Relaxed point defects in Zr2P2Ni (P63/mmc)

Each is one defect in a periodic cell, named by the atoms that it adds and removes. Nearby atoms may have rearranged, and its site needn't be the most stable one. Unless it was free, the lattice is the bulk crystal's, which may come from another functional.

One interstitial He atom (HeNi6P12Zr12), relaxed in r2SCAN with the lattice free:
31
Lattice="-5.6244 -3.2473 0 5.6244 -3.2473 0 0 0 13.363" pbc="T T T"
P 0.006 -6.484 0.009
P -1.863 -3.248 0.009
P 1.874 -3.248 0.009
Zr -3.744 -4.327 1.462
Zr 0.006 -4.327 1.471
Zr -1.869 -1.079 1.462
P -1.869 -5.409 3.313
Ni -1.876 -3.24 3.292
Ni 1.887 -3.24 3.292
P -3.744 -2.162 3.313
P 0.006 -2.162 3.313
Ni 0.006 -0.005 3.292
Zr -3.744 -4.327 5.148
Zr 0.006 -4.327 5.098
Zr -1.869 -1.079 5.148
P 0.006 -6.467 6.625
P -1.848 -3.256 6.625
P 1.86 -3.256 6.625
He 0.006 -4.327 7.994
Zr -3.638 -2.223 8.151
Zr 3.65 -2.223 8.151
Zr 0.006 -2.04 8.151
Ni 0.006 -6.465 10.013
P -3.744 -4.327 10.021
Ni -1.847 -3.257 10.013
Ni 1.858 -3.257 10.013
P -1.869 -1.079 10.021
P 0.006 -4.327 10.3
Zr -3.736 -2.167 11.918
Zr 0.006 -2.152 11.918
Zr 3.747 -2.167 11.918
